Relaxed crystal structures

UPt (Cmcm), relaxed in r2SCAN:
{"group": "Cmcm", "cell": {"a": 3.943, "b": 10.725, "c": 4.332}, "sites": [["U", "4c", 0, 0.1338, 0.25], ["Pt", "4c", 0, 0.4037, 0.25]]}

U2Pt2In (P4/mbm), relaxed in r2SCAN:
{"group": "P4/mbm", "cell": {"a": 7.787, "c": 3.73}, "sites": [["U", "4g", 0.172, 0.672, 0], ["Pt", "4h", 0.3688, 0.8688, 0.5], ["In", "2b", 0, 0, 0.5]]}

U2Pt2In (P42/mnm), no spin, relaxed in r2SCAN:
{"group": "P4_2/mnm", "cell": {"a": 7.562, "c": 7.386}, "sites": [["U", "4f", 0.1158, 0.1158, 0], ["U", "4g", 0.319, 0.681, 0], ["Pt", "8j", 0.3522, 0.3522, 0.1974], ["In", "4d", 0, 0.5, 0.25]]}

U2Pt2Cd (P4/mbm), relaxed in r2SCAN:
{"group": "P4/mbm", "cell": {"a": 7.794, "c": 3.719}, "sites": [["U", "4g", 0.1681, 0.6681, 0], ["Pt", "4h", 0.3666, 0.8666, 0.5], ["Cd", "2b", 0, 0, 0.5]]}

UPtAl (P-62m), relaxed in r2SCAN:
{"group": "P-62m", "cell": {"a": 7.077, "c": 4.129}, "sites": [["U", "3f", 0.4297, 0, 0], ["Pt", "1a", 0, 0, 0], ["Pt", "2d", "1/3", "2/3", 0.5], ["Al", "3g", 0.7676, 0, 0.5]]}

UPtSi (C2/m), relaxed in r2SCAN:
{"group": "C2/m", "cell": {"a": 10.231, "b": 4.297, "c": 7.176, "beta": 133.09}, "sites": [["U", "4i", 0.053, 0, 0.3261], ["Pt", "4i", 0.3132, 0, 0.2675], ["Si", "4i", 0.3491, 0, 0.9161]]}

UPtGe (Pnma), relaxed in r2SCAN:
{"group": "Pnma", "cell": {"a": 7.203, "b": 4.457, "c": 7.508}, "sites": [["U", "4c", 0.0078, 0.25, 0.2145], ["Pt", "4c", 0.2843, 0.25, 0.92], ["Ge", "4c", 0.1966, 0.25, 0.5881]]}

U2Pt2Sn (P42/mnm), relaxed in r2SCAN:
{"group": "P4_2/mnm", "cell": {"a": 7.802, "c": 7.412}, "sites": [["U", "4f", 0.1676, 0.1676, 0], ["U", "4g", 0.3202, 0.6798, 0], ["Pt", "8j", 0.3712, 0.3712, 0.2376], ["Sn", "4d", 0, 0.5, 0.25]]}

U3Pt5Si (Ima2), relaxed in r2SCAN:
{"group": "Ima2", "cell": {"a": 13.14, "b": 7.479, "c": 7.107}, "sites": [["U", "4b", 0.25, 0.1295, 0], ["U", "8c", 0.0489, 0.7201, 0.499], ["Pt", "4b", 0.25, 0.728, 0.2797], ["Pt", "8c", 0.1024, 0.0628, 0.705], ["Pt", "8c", 0.1034, 0.0596, 0.2917], ["Si", "4b", 0.25, 0.5266, 0.9992]]}

UPtSn (P-62m), relaxed in r2SCAN:
{"group": "P-62m", "cell": {"a": 7.549, "c": 4.129}, "sites": [["U", "3f", 0.4081, 0, 0], ["Pt", "1a", 0, 0, 0], ["Pt", "2d", "1/3", "2/3", 0.5], ["Sn", "3g", 0.7468, 0, 0.5]]}

U3Pt3Sb4 (I-43d), relaxed in r2SCAN:
{"group": "I-43d", "cell": {"a": 9.782}, "sites": [["U", "12a", 0.375, 0, 0.25], ["Pt", "12b", 0.875, 0, 0.25], ["Sb", "16c", 0.0866, 0.0866, 0.0866]]}

U3Pt3Sn4 (I-43d), relaxed in r2SCAN:
{"group": "I-43d", "cell": {"a": 9.802}, "sites": [["U", "12a", 0.375, 0, 0.25], ["Pt", "12b", 0.875, 0, 0.25], ["Sn", "16c", 0.0848, 0.0848, 0.0848]]}
